Relaxed surfaces of WN2Zn (P63mc)

Miller indices refer to the conventional cell with roughly a = 2.9 Å, c = 11.2 Å. A slab's termination, or an adsorbate's site, needn't be the most stable one. Unless it was free, the lattice is the bulk crystal's, which may come from another functional.

A (10-10) slab (20 N, 10 W and 10 Zn atoms), relaxed in r2SCAN+rVV10 with the first 16 atoms held:
40
Lattice="2.8943 0 0 0 11.2224 0 0 0 27.2726" pbc="T T F"
Zn 1.447 0.349 11.548
N 1.447 7.182 11.548
N 1.447 9.704 11.548
W 0 2.887 12.383
W 0 8.498 12.383
N 1.447 1.57 13.219
N 1.447 4.093 13.219
Zn 1.447 5.96 13.219
Zn 0 0.349 14.054
N 0 7.182 14.054
N 0 9.704 14.054
W 1.447 2.887 14.89
W 1.447 8.498 14.89
N 0 1.57 15.725
N 0 4.093 15.725
Zn 0 5.96 15.725
W 0 2.918 7.41
N 1.447 1.625 8.125
N 1.447 4.171 8.098
Zn 1.447 6.061 8.266
Zn 0 0.295 8.668
N 0 7.147 9.04
N 0 9.715 9.072
W 1.447 8.565 9.83
W 1.447 2.901 9.863
N 0 1.584 10.685
N 0 4.092 10.717
Zn 0 5.972 10.671
Zn 1.447 0.361 16.601
N 1.447 7.195 16.588
N 1.447 9.703 16.555
W 0 2.954 17.442
W 0 8.512 17.41
N 1.447 1.536 18.232
N 1.447 4.104 18.2
Zn 1.447 5.906 18.604
Zn 0 0.45 19.006
N 0 7.236 19.148
N 0 9.782 19.174
W 1.447 8.53 19.863

A (0001) slab (8 N, 4 W and 4 Zn atoms), relaxed in r2SCAN+rVV10 with the first 6 atoms held:
16
Lattice="2.8943 0 0 0 5.013 0 0 0 25.9624" pbc="T T F"
N 1.447 0.836 11.114
N 0 3.342 11.114
Zn 1.447 0.836 12.981
Zn 0 3.342 12.981
N 0 1.671 14.202
N 1.447 4.178 14.202
Zn 1.447 4.245 7.439
N 0 3.382 8.615
N 1.447 0.794 8.68
W 1.447 2.485 9.848
W 0 0.014 9.917
W 1.447 2.498 15.514
W 0 0.012 15.586
N 0 1.699 16.746
N 1.447 4.126 16.797
Zn 0 3.239 18.072

A (10-11) slab (20 N, 10 W and 10 Zn atoms), relaxed in r2SCAN+rVV10 with the first 15 atoms held:
40
Lattice="2.8943 0 0 1.4471 11.4989 0 0 0 27.0919" pbc="T T F"
Zn 2.894 5.089 11.302
W 2.894 1.725 12.262
N 1.447 6.098 12.383
N 1.447 0.258 12.791
N 1.447 8.56 12.933
N 1.447 2.72 13.341
Zn 1.447 10.383 13.34
W 2.894 7.201 13.486
Zn 1.447 4.542 13.748
W 1.447 1.178 14.709
N 2.894 5.552 14.829
N 1.447 11.21 15.237
N 2.894 8.014 15.379
N 2.894 2.173 15.787
Zn 2.894 9.836 15.786
W 2.894 2.925 7.44
N 1.447 1.473 7.794
Zn 1.447 11.481 7.862
N 1.447 9.592 7.982
N 1.447 3.982 8.416
Zn 1.447 5.979 8.435
W 2.894 8.362 8.632
W 1.447 2.322 9.791
N 2.894 6.65 9.969
N 2.894 0.855 10.3
N 2.894 9.118 10.472
Zn 2.894 10.987 10.709
N 2.894 3.269 10.902
W 1.447 7.735 11.033
W 1.447 6.674 15.922
Zn 2.894 3.896 16.397
N 1.447 5.016 17.182
W 2.894 0.689 17.251
N 2.894 10.598 17.679
N 1.447 7.367 18.149
Zn 1.447 9.3 18.183
N 1.447 1.681 18.251
W 2.894 5.925 18.348
Zn 1.447 3.312 19.269
N 2.894 4.637 19.651

A (10-10) slab (28 N, 14 W and 14 Zn atoms), relaxed in r2SCAN+rVV10 with the first 22 atoms held:
56
Lattice="2.8943 0 0 0 11.2224 0 0 0 32.2856" pbc="T T F"
N 1.447 1.57 13.219
N 1.447 4.093 13.219
Zn 1.447 5.96 13.219
Zn 0 0.349 14.054
N 0 7.182 14.054
N 0 9.704 14.054
W 1.447 2.887 14.89
W 1.447 8.498 14.89
N 0 1.57 15.725
N 0 4.093 15.725
Zn 0 5.96 15.725
Zn 1.447 0.349 16.561
N 1.447 7.182 16.561
N 1.447 9.704 16.561
W 0 2.887 17.396
W 0 8.498 17.396
N 1.447 1.57 18.232
N 1.447 4.093 18.232
Zn 1.447 5.96 18.232
Zn 0 0.349 19.067
N 0 7.182 19.067
N 0 9.704 19.067
W 0 2.952 7.376
N 1.447 1.648 8.086
N 1.447 4.197 8.081
Zn 1.447 6.085 8.249
Zn 0 0.293 8.524
N 0 7.169 9.025
N 0 9.744 9.046
W 1.447 2.924 9.834
W 1.447 8.586 9.809
N 0 1.612 10.66
N 0 4.106 10.704
Zn 0 5.986 10.658
Zn 1.447 0.351 11.337
N 1.447 7.205 11.518
N 1.447 9.712 11.535
W 0 2.887 12.368
W 0 8.503 12.367
W 1.447 2.892 19.919
W 1.447 8.498 19.917
N 0 1.594 20.767
N 0 4.101 20.751
Zn 0 5.963 20.949
Zn 1.447 0.374 21.628
N 1.447 7.223 21.626
N 1.447 9.717 21.581
W 0 2.975 22.477
W 0 8.535 22.451
N 1.447 4.132 23.24
N 1.447 1.558 23.261
Zn 1.447 5.905 23.762
Zn 0 0.474 24.037
N 0 7.259 24.2
N 0 9.808 24.205
W 1.447 8.564 24.91
